Relaxed point defects in Cd9Se2Te7 (Cmc21)

Each is one defect in a periodic cell, named by the atoms that it adds and removes. Nearby atoms may have rearranged, and its site needn't be the most stable one. Unless it was free, the lattice is the bulk crystal's, which may come from another functional.

One interstitial Ag atom (AgCd36Se8Te28), relaxed in r2SCAN+rVV10 with the lattice free:
73
Lattice="-13.6406 -0.0077 0.0008 -13.6398 -0.0106 -14.9297 6.8131 -11.7931 7.4626" pbc="T T T"
Te -15.899 -1.309 -12.115
Te -11.353 -1.271 -12.119
Se -20.47 -1.228 -12.087
Cd -22.621 -2.524 -11.204
Cd -18.305 -2.513 -11.229
Cd -13.612 -2.576 -11.058
Te -20.479 -6.592 -8.391
Te -15.892 -6.577 -8.413
Te -11.415 -6.546 -8.376
Se -13.593 -2.567 -8.405
Te -18.241 -2.525 -8.391
Te -9.052 -2.532 -8.374
Cd -15.815 -9.254 -7.479
Cd -11.48 -9.229 -7.46
Cd -18.213 -5.219 -7.516
Cd -9.107 -5.201 -7.479
Cd -13.654 -5.079 -7.525
Cd -15.801 -1.371 -7.499
Cd -11.434 -1.318 -7.493
Cd -6.825 -9.17 -7.281
Cd -6.833 -1.146 -7.289
Ag -15.965 -3.931 -6.024
Te -9.063 -5.183 -4.659
Te -11.373 -1.275 -4.657
Te -15.888 -9.199 -4.646
Te -11.391 -9.234 -4.629
Se -6.831 -9.188 -4.628
Te -13.612 -5.172 -4.642
Te -4.621 -5.197 -4.635
Te -15.903 -1.259 -4.607
Se -6.825 -1.225 -4.619
Cd -9 -10.445 -3.73
Cd -4.635 -10.399 -3.739
Cd -6.891 -6.704 -3.733
Cd -11.31 -6.579 -3.716
Cd -15.917 -6.545 -3.717
Cd -8.991 -2.501 -3.73
Cd -4.679 -2.49 -3.701
Cd -13.654 -10.574 -3.553
Cd -13.608 -2.561 -3.531
Se -13.641 -10.497 -0.886
Te -9.083 -10.486 -0.895
Te -4.552 -10.437 -0.913
Te -11.392 -6.551 -0.905
Te -6.828 -6.574 -0.922
Te -2.242 -6.527 -0.909
Se -13.631 -2.582 -0.888
Te -9.062 -2.536 -0.905
Te -4.577 -2.526 -0.885
Cd -11.469 -9.235 0.001
Cd -2.164 -9.215 -0.009
Cd -9.094 -5.203 0.01
Cd -4.556 -5.203 -0.007
Cd -13.634 -5.09 -0.021
Cd -11.452 -1.331 -0.012
Cd -2.171 -1.331 -0.012
Cd -6.825 -9.165 0.173
Cd -6.83 -1.158 0.178
Te -2.245 -9.216 2.82
Te 2.234 -9.201 2.832
Se -6.807 -9.143 2.828
Te -9.067 -5.197 2.827
Te -4.581 -5.189 2.81
Te 0.002 -5.161 2.796
Cd -4.642 -10.4 3.724
Cd -8.988 -10.328 3.747
Cd -6.816 -6.64 3.71
Cd -2.272 -6.537 3.689
Cd 2.264 -6.529 3.729
Cd -0.005 -10.569 3.915
Te -4.57 -10.456 6.55
Se 0.002 -10.502 6.581
Te 4.549 -10.447 6.566
